Relaxed structures: F-43m LiAlGe(110) on F-43m InAs(110)

1 cell of LiAlGe(110) on 1 of InAs(110), with [1-10] along [1-10]; the film is strained by +2.3% and +2.3% in the plane and −0.6% along its normal. The learned potential PET-MAD placed the film on the substrate, for up to three pairs of terminations. DFT then relaxed up to 6 Å on each side of the interface, with the rest of the substrate held and the rest of the film rigid, and the same atoms of each slab alone.

The interface (11 Al, 11 As, 11 Ge, 11 In and 11 Li atoms), relaxed in r2SCAN+rVV10:
55
Lattice="4.3047 0 0 0 6.0877 0 0 0 60.48" pbc="T T F"
As 2.158 1.722 7.725
In 0.003 0.433 8.457
In 2.162 3.034 10.036
As 0.009 4.554 10.159
In 0.003 0.021 12.311
As 2.156 1.553 12.252
In 2.152 3.044 14.428
As 0 4.566 14.428
In 0 0 16.58
As 2.152 1.522 16.58
In 2.152 3.044 18.733
As 0 4.566 18.733
In 0 0 20.885
As 2.152 1.522 20.885
In 2.152 3.044 23.037
As 0 4.566 23.037
In 4.296 0.009 25.172
As 2.144 1.527 25.193
In 2.139 3.057 27.34
As 4.291 4.575 27.309
As 2.133 1.566 29.531
In 4.285 6.053 29.481
Al 2.13 2.993 31.591
Ge 4.282 4.418 31.608
Li 2.13 5.96 31.604
Ge 2.129 1.423 33.662
Li 4.28 2.904 33.697
Al 4.281 5.986 33.667
Al 2.128 2.955 35.761
Ge 4.28 4.468 35.765
Li 2.128 5.974 35.758
Ge 2.128 1.422 37.853
Li 4.278 2.926 37.851
Al 4.28 5.992 37.852
Al 2.128 2.948 39.943
Ge 4.281 4.466 39.944
Li 2.126 5.97 39.942
Ge 2.128 1.422 42.035
Li 4.278 2.926 42.033
Al 4.28 5.992 42.034
Al 2.128 2.948 44.125
Ge 4.281 4.466 44.126
Li 2.126 5.97 44.124
Ge 2.128 1.422 46.217
Li 4.278 2.926 46.215
Al 4.28 5.992 46.216
Al 2.128 2.961 48.313
Ge 4.282 4.477 48.285
Li 2.127 5.974 48.297
Li 4.279 2.888 50.348
Ge 2.128 1.366 50.421
Al 4.281 5.933 50.444
Al 2.127 3.345 52.01
Ge 4.281 4.493 52.553
Li 2.128 0.012 52.779

The strained slab of F-43m LiAlGe(110) alone (11 Al, 11 Ge and 11 Li atoms), relaxed in r2SCAN+rVV10:
33
Lattice="4.3047 0 0 0 6.0877 0 0 0 34.56" pbc="T T F"
Li 2.123 6.081 6.511
Ge 4.276 4.482 6.743
Al 2.123 3.308 7.278
Ge 2.123 1.35 8.873
Al 4.276 5.93 8.87
Li 4.275 2.863 8.979
Al 2.123 2.95 11.007
Ge 4.276 4.462 11.017
Li 2.123 5.967 11.006
Ge 2.124 1.407 13.1
Li 4.274 2.911 13.098
Al 4.276 5.977 13.099
Al 2.124 2.933 15.19
Ge 4.276 4.451 15.191
Li 2.121 5.955 15.189
Ge 2.124 1.407 17.282
Li 4.274 2.911 17.28
Al 4.276 5.977 17.281
Al 2.124 2.933 19.372
Ge 4.276 4.451 19.373
Li 2.121 5.955 19.371
Ge 2.124 1.407 21.464
Li 4.274 2.911 21.462
Al 4.276 5.977 21.463
Ge 4.277 4.462 23.531
Li 2.123 5.959 23.544
Al 2.124 2.946 23.56
Li 4.274 2.873 25.595
Ge 2.124 1.351 25.668
Al 4.276 5.918 25.691
Al 2.123 3.33 27.257
Ge 4.277 4.478 27.8
Li 2.123 6.085 28.025
